Relaxed point defects in Cu2Ga2TeS3 (C2)

Each is one defect in a periodic cell, named by the atoms that it adds and removes. Nearby atoms may have rearranged, and its site needn't be the most stable one. Unless it was free, the lattice is the bulk crystal's, which may come from another functional.

Ga in place of one S atom (Cu12Ga13S17Te6, charge -1), loosely relaxed in r2SCAN:
48
Lattice="3.6237 -8.2232 4.9437 3.6237 8.2232 4.9437 -4.8949 0 9.8794" pbc="T T T"
S 1.23 -3.974 3.634
Ga 1.055 1.644 4.004
Cu -0.583 -0.163 4.393
Te 3.521 4.032 4.862
Cu 1.609 -2.648 5.499
Cu 1.578 2.816 6.03
S -0.07 -1.26 6.277
Ga 4.252 0.154 6.834
Ga 4.256 5.622 6.805
Ga 4.316 -5.117 7.053
S 2.303 -3.829 7.304
S 2.476 7.002 7.4
S 2.463 1.45 7.562
Ga 0.6 -5.209 7.868
Ga 0.554 0.211 7.97
Ga 0.58 5.778 7.96
S -1.272 -4.046 8.617
S 4.862 -1.242 8.609
S -1.235 1.516 8.63
Cu 3.181 -2.742 9.13
Cu -2.894 -0.005 9.213
Cu 3.264 2.758 9.262
Te 1.172 -6.768 9.86
Te 1.181 -1.349 9.904
Te 1.215 4.171 9.867
Cu -0.806 -2.847 10.517
Cu 5.338 -0.016 10.521
Cu -0.807 2.756 10.55
S -2.462 -1.366 11.029
S 3.677 1.495 11.132
S 3.566 -3.867 11.172
Ga 1.825 -5.259 11.847
Ga 1.826 0.266 11.808
Ga 1.766 5.667 11.884
S -0.026 -3.994 12.329
S -0.01 1.489 12.281
S -0.047 7.003 12.361
Ga -2.097 0.32 12.72
Ga -1.89 5.68 12.786
Ga -1.858 -5.307 12.883
S 2.408 -1.164 13.568
Cu 0.754 -2.694 14.056
Cu 0.705 2.668 14.102
Te -1.248 -1.299 14.707
Te -1.205 -6.736 14.885
Cu 2.79 0.013 15.522
S 1.201 -3.886 15.952
S 1.14 1.509 16.068

Ga in place of one S atom (Cu12Ga13S17Te6, charge -3), loosely relaxed in r2SCAN:
48
Lattice="3.6237 -8.2232 4.9437 3.6237 8.2232 4.9437 -4.8949 0 9.8794" pbc="T T T"
S 1.262 -3.903 3.591
Ga 1.033 1.492 4.048
Cu -0.545 -0.208 4.215
Te 3.57 4.11 4.947
Cu 1.604 -2.627 5.498
Cu 1.625 2.766 5.913
S -0.089 -1.207 6.201
Ga 4.356 5.807 6.761
Ga 4.266 0.178 6.854
Ga 4.315 -5.215 7.177
S 2.3 -3.83 7.295
S 2.375 6.962 7.332
S 2.517 1.517 7.57
Ga 0.62 -5.201 7.916
Ga 0.603 0.255 7.882
Ga 0.501 5.765 7.871
S 4.885 -1.247 8.601
S -1.19 1.536 8.611
S -1.234 -4.002 8.657
Cu 3.218 -2.775 9.126
Cu -2.865 0.036 9.206
Cu 3.296 2.838 9.267
Te 1.232 4.229 9.846
Te 1.153 -6.824 9.852
Te 1.26 -1.295 9.861
Cu -0.72 -2.772 10.536
Cu 5.345 0.012 10.492
Cu -0.773 2.781 10.549
S -2.294 -1.21 11.047
S 3.586 -3.961 11.12
S 3.719 1.546 11.133
Ga 1.822 -5.289 11.796
Ga 1.89 0.294 11.806
Ga 1.804 5.693 11.891
S 0.003 -3.98 12.332
S 0.112 1.567 12.285
S -0.037 7.008 12.379
Ga -2.008 0.521 12.75
Ga -1.864 5.65 12.81
Ga -1.862 -5.283 12.879
S 2.36 -1.142 13.578
Cu 0.726 -2.693 14.096
Cu 0.714 2.739 14.148
Te -1.256 -1.249 14.729
Te -1.194 -6.706 14.876
Cu 2.784 -0.002 15.544
S 1.196 -3.906 15.981
S 1.146 1.521 16.067

Ga in place of one S atom (Cu12Ga13S17Te6, charge +2, atomic moments summing to 0.8 μB), relaxed in r2SCAN:
48
Lattice="3.6237 -8.2232 4.9437 3.6237 8.2232 4.9437 -4.8949 0 9.8794" pbc="T T T"
S 1.243 1.441 3.701
Cu -0.483 0.008 4.215
Te 3.579 4.111 4.894
Te 3.629 -1.476 5.002
Te 3.641 -6.703 5.079
Cu 1.392 -2.597 5.395
Cu 1.608 2.661 5.612
S -0.156 -1.185 6.16
Ga 4.21 5.654 6.848
Ga 4.247 0.206 6.884
Ga 4.429 -5.11 7.039
Ga 2.395 -3.688 7.385
S 2.391 1.474 7.388
S 2.392 6.963 7.391
Ga 0.366 -5.107 7.735
Ga 0.537 0.206 7.894
Ga 0.57 5.658 7.932
S 4.938 -1.181 8.619
S -1.263 1.488 8.603
S 4.788 4.193 8.585
Cu -2.934 0.021 9.236
Cu 3.173 2.654 9.168
Cu 3.38 -2.591 9.381
Te 1.164 -6.705 9.697
Te 1.145 -1.474 9.774
Te 1.208 4.112 9.88
Cu -0.893 -2.828 10.535
Cu -0.741 2.63 10.549
Cu 5.276 0.014 10.566
S 3.619 -4.021 11.135
S -2.497 -1.283 11.097
S 3.546 1.441 11.08
S -2.275 4.242 11.084
Ga 1.767 -5.307 11.78
Ga 1.805 0.097 11.786
Ga 1.685 5.712 11.84
S -0.058 -4.002 12.328
S -0.057 1.362 12.331
S -0.056 7.112 12.328
Ga -1.8 5.714 12.815
Ga -1.875 -5.316 12.879
Ga -1.918 0.093 12.864
S 2.381 -1.277 13.558
S 2.167 4.239 13.568
Cu 0.774 -2.824 14.122
Cu 0.633 2.629 14.108
Cu 2.83 0.028 15.419
S 1.152 1.485 16.054

Ga in place of one S atom (Cu12Ga13S17Te6, charge -2, atomic moments summing to 0.6 μB), loosely relaxed in r2SCAN:
48
Lattice="3.6237 -8.2232 4.9437 3.6237 8.2232 4.9437 -4.8949 0 9.8794" pbc="T T T"
S 1.254 -3.922 3.609
Ga 1.059 1.565 4.01
Cu -0.561 -0.157 4.304
Te 3.562 4.089 4.905
Cu 1.622 -2.617 5.492
Cu 1.607 2.799 5.957
S -0.068 -1.22 6.232
Ga 4.268 0.181 6.847
Ga 4.312 5.715 6.773
Ga 4.319 -5.156 7.111
S 2.31 -3.814 7.294
S 2.446 6.999 7.366
S 2.492 1.493 7.56
Ga 0.626 -5.193 7.895
Ga 0.584 0.238 7.926
Ga 0.572 5.776 7.912
S -1.241 -4.01 8.629
S 4.882 -1.236 8.605
S -1.204 1.537 8.62
Cu 3.205 -2.748 9.126
Cu -2.872 0.024 9.205
Cu 3.293 2.808 9.257
Te 1.157 -6.782 9.865
Te 1.223 -1.316 9.884
Te 1.24 4.209 9.856
Cu -0.764 -2.799 10.526
Cu 5.356 0.009 10.501
Cu -0.777 2.777 10.551
S -2.381 -1.278 11.041
S 3.588 -3.899 11.145
S 3.717 1.534 11.129
Ga 1.834 -5.258 11.823
Ga 1.88 0.288 11.8
Ga 1.798 5.696 11.884
S -0.002 -3.971 12.331
S 0.074 1.535 12.281
S -0.033 7.014 12.365
Ga -2.027 0.43 12.736
Ga -1.867 5.673 12.797
Ga -1.852 -5.279 12.873
S 2.412 -1.152 13.559
Cu 0.762 -2.686 14.078
Cu 0.724 2.716 14.123
Te -1.228 -1.261 14.716
Te -1.191 -6.705 14.867
Cu 2.79 0.009 15.525
S 1.21 -3.89 15.967
S 1.151 1.527 16.065

Ga in place of one Te atom (Cu12Ga13S18Te5, charge +3), relaxed in r2SCAN:
48
Lattice="3.6237 -8.2232 4.9437 3.6237 8.2232 4.9437 -4.8949 0 9.8794" pbc="T T T"
S 1.187 -4.019 3.7
S 1.176 1.438 3.65
Cu -0.484 -0.026 4.28
Cu 1.564 -2.676 5.512
Cu 1.576 2.723 5.558
S -0.039 -1.206 6.189
Ga 4.135 0.274 6.84
Ga 4.249 5.658 6.884
S 2.342 -3.972 7.257
S 2.32 1.555 7.405
S 2.446 7.022 7.394
Ga 4.376 -4.896 7.454
Ga 0.542 -5.286 7.922
Ga 0.552 5.73 7.904
Ga 0.525 0.209 7.951
S -1.237 -3.962 8.617
S 4.863 -1.175 8.584
S -1.319 1.517 8.662
Cu 3.233 -2.872 9.083
Cu -2.825 -0.141 9.174
Cu 3.129 2.742 9.195
Te 1.228 -1.392 9.844
Te 1.165 -6.808 9.877
Te 1.148 4.184 9.87
Cu -0.814 -2.751 10.586
Cu 5.183 -0.119 10.579
Cu -0.837 2.733 10.558
S 3.583 -3.963 11.125
S -2.486 -1.224 11.121
S 3.65 1.509 11.073
Ga 1.777 -5.255 11.826
Ga 1.831 0.179 11.793
Ga 1.83 5.704 11.824
S 0 1.504 12.292
S -0.071 7.052 12.312
S -0.067 -3.971 12.398
Ga -1.919 -5.257 12.792
Ga -1.832 0.243 12.833
Ga -1.845 5.694 12.841
S 2.387 -1.216 13.564
Cu 0.75 -2.715 14.135
Cu 0.738 2.745 14.057
Ga -1.418 -7.404 14.331
Te -1.276 -1.319 14.787
Te -1.274 4.128 14.796
Cu 2.727 0.058 15.489
S 1.083 1.524 16.035
S 1.143 -3.979 16.072

Ga in place of one Te atom (Cu12Ga13S18Te5, charge -1), relaxed in r2SCAN:
48
Lattice="3.6237 -8.2232 4.9437 3.6237 8.2232 4.9437 -4.8949 0 9.8794" pbc="T T T"
S 1.186 -3.915 3.704
S 1.239 1.56 3.708
Cu -0.401 0.055 4.261
Ga 3.621 -7.082 4.94
Cu 1.581 -2.715 5.641
Cu 1.62 2.753 5.637
S -0.055 -1.184 6.203
Ga 4.223 -5.405 6.62
Ga 4.245 0.272 6.854
Ga 4.252 5.715 6.925
S 2.428 -3.948 7.38
S 2.372 1.536 7.435
S 2.407 7.027 7.438
Ga 0.618 -5.21 7.903
Ga 0.511 0.253 7.949
Ga 0.568 5.719 7.932
S -1.234 -3.958 8.605
S 4.796 -1.228 8.585
S -1.36 1.519 8.67
Cu 3.174 -2.765 9.19
Cu -2.909 -0.134 9.24
Cu 3.205 2.752 9.199
Te 1.181 -6.774 9.879
Te 1.178 -1.314 9.877
Te 1.179 4.155 9.878
Cu 5.266 -0.139 10.521
Cu -0.822 -2.765 10.571
Cu -0.848 2.753 10.568
S 3.719 1.516 11.092
S 3.587 -3.959 11.155
S -2.448 -1.227 11.175
Ga 1.846 0.251 11.81
Ga 1.783 5.721 11.828
Ga 1.737 -5.209 11.857
S -0.017 1.532 12.329
S -0.059 7.03 12.326
S -0.068 -3.943 12.378
Ga -1.902 5.714 12.835
Ga -1.892 0.271 12.905
Ga -1.861 -5.401 13.135
S 2.41 -1.181 13.558
Cu 0.775 -2.711 14.119
Cu 0.734 2.753 14.123
Te -1.269 -1.32 14.816
Te -1.267 4.199 14.822
Cu 2.755 0.059 15.502
S 1.173 -3.914 16.052
S 1.113 1.562 16.052

Ga in place of one Te atom (Cu12Ga13S18Te5, charge -3), relaxed in r2SCAN:
48
Lattice="3.6237 -8.2232 4.9437 3.6237 8.2232 4.9437 -4.8949 0 9.8794" pbc="T T T"
S 1.219 -3.909 3.667
S 1.169 1.529 3.718
Cu -0.444 -0.013 4.244
Cu 1.578 -2.735 5.623
Cu 1.638 2.732 5.617
S -0.061 -1.207 6.198
Ga 4.095 -5.437 6.582
Ga 4.329 0.248 6.863
Ga 4.244 5.742 6.93
S 2.368 -3.916 7.429
S 2.49 1.537 7.399
S 2.349 7.006 7.403
Ga 0.586 -5.221 7.902
Ga 0.569 0.31 7.899
Ga 0.564 5.68 7.948
S -1.253 -3.973 8.627
S 4.819 -1.22 8.619
S -1.302 1.506 8.628
Cu 3.172 -2.725 9.216
Cu -2.95 0.039 9.231
Cu 3.267 2.744 9.19
Te 1.18 -6.778 9.879
Te 1.18 -1.25 9.878
Te 1.178 4.069 9.88
Cu -0.811 -2.726 10.55
Cu 5.304 0.037 10.534
Cu -0.916 2.739 10.567
S 3.606 -3.976 11.138
S -2.458 -1.22 11.14
S 3.654 1.512 11.131
Ga 1.79 5.679 11.816
Ga 1.767 -5.225 11.859
Ga 1.787 0.314 11.859
S -0.013 -3.919 12.335
S -0.136 1.536 12.363
S 0.005 7.006 12.359
Ga -1.888 5.738 12.819
Ga -1.975 0.247 12.899
Ga -1.744 -5.435 13.182
S 2.414 -1.199 13.562
Cu 0.778 -2.732 14.133
Cu 0.716 2.732 14.144
Ga -1.27 -7.089 14.82
Te -1.268 -1.327 14.818
Te -1.27 4.216 14.817
Cu 2.799 -0.009 15.522
S 1.184 1.532 16.044
S 1.133 -3.912 16.085

Ga in place of one Te atom (Cu12Ga13S18Te5, charge +2, atomic moments summing to 0.7 μB), relaxed in r2SCAN:
48
Lattice="3.6237 -8.2232 4.9437 3.6237 8.2232 4.9437 -4.8949 0 9.8794" pbc="T T T"
S 1.19 1.433 3.648
S 1.182 -4.003 3.687
Cu -0.481 -0.021 4.26
Cu 1.542 -2.669 5.51
Cu 1.591 2.729 5.553
S -0.063 -1.205 6.184
Ga 4.188 0.278 6.845
Ga 4.254 5.647 6.892
S 2.344 -3.98 7.243
Ga 4.377 -4.926 7.41
S 2.331 1.54 7.39
S 2.43 6.986 7.401
Ga 0.533 -5.279 7.906
Ga 0.513 0.222 7.93
Ga 0.542 5.702 7.892
S -1.251 -3.962 8.597
S 4.847 -1.186 8.595
S -1.333 1.523 8.651
Cu 3.228 -2.858 9.062
Cu -2.855 -0.116 9.208
Cu 3.145 2.732 9.174
Te 1.209 -1.386 9.823
Te 1.162 -6.804 9.855
Te 1.152 4.173 9.866
Cu -0.843 2.741 10.545
Cu -0.816 -2.782 10.564
Cu 5.202 -0.127 10.578
S 3.576 -3.973 11.106
S -2.47 -1.252 11.121
S 3.661 1.507 11.064
Ga 1.759 -5.245 11.815
Ga 1.832 0.181 11.775
Ga 1.785 5.719 11.819
S -0.002 1.506 12.284
S -0.075 7.077 12.319
S -0.076 -3.984 12.375
Ga -1.82 0.219 12.819
Ga -1.897 -5.353 12.915
Ga -1.853 5.728 12.851
S 2.381 -1.226 13.543
Cu 0.735 -2.731 14.111
Cu 0.75 2.723 14.075
Ga -1.335 -7.195 14.643
Te -1.28 -1.321 14.798
Te -1.264 4.138 14.781
Cu 2.724 0.037 15.447
S 1.098 1.526 16.029
S 1.147 -3.965 16.066

Ga in place of one Te atom (Cu12Ga13S18Te5, charge -2, atomic moments summing to 0.5 μB), relaxed in r2SCAN:
48
Lattice="3.6237 -8.2232 4.9437 3.6237 8.2232 4.9437 -4.8949 0 9.8794" pbc="T T T"
S 1.201 -3.911 3.687
S 1.209 1.539 3.711
Cu -0.421 0.018 4.252
Ga 3.624 -7.081 4.942
Cu 1.58 -2.729 5.633
Cu 1.626 2.739 5.621
S -0.052 -1.194 6.203
Ga 4.16 -5.416 6.599
Ga 4.28 0.256 6.864
Ga 4.246 5.725 6.924
S 2.388 -3.941 7.406
S 2.42 1.535 7.417
S 2.381 7.018 7.421
Ga 0.59 -5.218 7.907
Ga 0.544 0.273 7.927
Ga 0.567 5.71 7.931
S -1.249 -3.961 8.619
S 4.807 -1.223 8.606
S -1.306 1.517 8.642
Cu 3.179 -2.752 9.195
Cu -2.927 -0.027 9.235
Cu 3.229 2.756 9.19
Te 1.18 -6.775 9.879
Te 1.181 -1.301 9.878
Te 1.179 4.129 9.881
Cu 5.284 -0.028 10.53
Cu -0.825 -2.748 10.564
Cu -0.876 2.753 10.57
S 3.601 -3.962 11.142
S 3.66 1.518 11.117
S -2.456 -1.222 11.158
Ga 1.811 0.273 11.83
Ga 1.784 5.712 11.831
Ga 1.765 -5.219 11.852
S -0.066 1.535 12.345
S -0.031 7.02 12.344
S -0.031 -3.938 12.352
Ga -1.896 5.726 12.834
Ga -1.927 0.257 12.899
Ga -1.798 -5.415 13.161
S 2.406 -1.191 13.556
Cu 0.775 -2.727 14.125
Cu 0.729 2.736 14.141
Te -1.269 -1.328 14.818
Te -1.269 4.195 14.815
Cu 2.776 0.021 15.508
S 1.156 -3.911 16.071
S 1.144 1.539 16.054

Ga in place of one Cu atom (Cu11Ga13S18Te6, charge +2), loosely relaxed in r2SCAN:
48
Lattice="3.6237 -8.2232 4.9437 3.6237 8.2232 4.9437 -4.8949 0 9.8794" pbc="T T T"
S 1.22 -3.979 3.697
S 1.193 1.514 3.701
Ga -0.538 0.068 4.276
Cu 1.612 -2.742 5.599
Cu 1.616 2.744 5.629
S -0.027 -1.203 6.175
Ga 4.21 -5.198 6.833
Ga 4.256 0.225 6.909
Ga 4.329 5.654 6.889
S 2.389 -3.927 7.415
S 2.421 1.541 7.399
S 2.43 6.989 7.411
Ga 0.538 -5.214 7.821
Ga 0.597 0.289 7.969
Ga 0.504 5.693 7.96
S -1.243 -3.962 8.611
S -1.241 1.518 8.635
S 4.831 -1.217 8.653
Cu 3.192 -2.73 9.205
Cu -2.868 -0.008 9.198
Cu 3.207 2.73 9.191
Te 1.085 -6.742 9.901
Te 1.171 -1.329 9.869
Te 1.183 4.131 9.87
Cu -0.83 -2.763 10.551
Cu 5.244 0.008 10.571
Cu -0.844 2.732 10.567
S 3.611 -3.946 11.129
S -2.454 -1.232 11.116
S 3.593 1.503 11.116
Ga 1.776 0.228 11.828
Ga 1.723 5.676 11.83
Ga 1.842 -5.204 11.91
S -0.042 -3.965 12.34
S -0.058 1.531 12.354
S -0.048 7.016 12.36
Ga -1.875 -5.27 12.866
Ga -1.827 0.163 12.855
Ga -1.894 5.721 12.877
S 2.362 -1.222 13.57
Cu 0.744 -2.771 14.14
Cu 0.748 2.734 14.141
Te -1.254 -6.821 14.822
Te -1.259 -1.34 14.835
Te -1.271 4.156 14.817
Cu 2.741 -0.059 15.516
S 1.156 -3.963 16.088
S 1.154 1.518 16.072

Ga in place of one Cu atom (Cu11Ga13S18Te6, charge +1, atomic moments summing to 0.7 μB), loosely relaxed in r2SCAN:
48
Lattice="3.6237 -8.2232 4.9437 3.6237 8.2232 4.9437 -4.8949 0 9.8794" pbc="T T T"
S 1.329 1.727 3.617
S 1.199 -3.966 3.677
Ga -0.24 -0.093 4.233
Te 3.625 -6.801 4.947
Te 3.581 -1.308 4.914
Cu 1.585 -2.75 5.608
Cu 1.633 2.784 5.658
S -0.06 -1.316 6.39
Ga 4.251 -5.135 6.8
Ga 4.23 0.215 6.888
Ga 4.269 5.694 6.88
S 2.319 6.943 7.3
S 2.396 -3.924 7.409
S 2.391 1.521 7.407
Ga 0.583 -5.253 7.886
Ga 0.477 5.685 7.937
Ga 0.568 0.261 8.022
S 4.802 -1.224 8.624
S -1.233 -4.034 8.682
S -1.259 1.525 8.654
Cu 3.177 -2.744 9.215
Cu -2.888 0 9.21
Cu 3.188 2.735 9.184
Te 1.217 -6.851 9.861
Te 1.172 -1.334 9.917
Te 1.187 4.164 9.878
Cu 5.208 0.028 10.524
Cu -0.853 -2.746 10.57
Cu -0.84 2.779 10.555
S 3.572 -3.977 11.136
S -2.479 -1.205 11.134
S 3.585 1.531 11.124
Ga 1.79 0.244 11.84
Ga 1.805 -5.276 11.859
Ga 1.72 5.627 11.929
S -0.048 -3.989 12.33
S -0.037 1.554 12.332
S -0.058 7.001 12.382
Ga -1.849 0.255 12.833
Ga -1.897 -5.271 12.855
Ga -1.911 5.724 12.87
S 2.355 -1.202 13.575
Cu 0.702 -2.718 14.088
Cu 0.744 2.684 14.164
Te -1.247 4.158 14.807
Cu 2.807 -0.045 15.515
S 1.168 -3.885 16.023
S 1.159 1.483 16.082
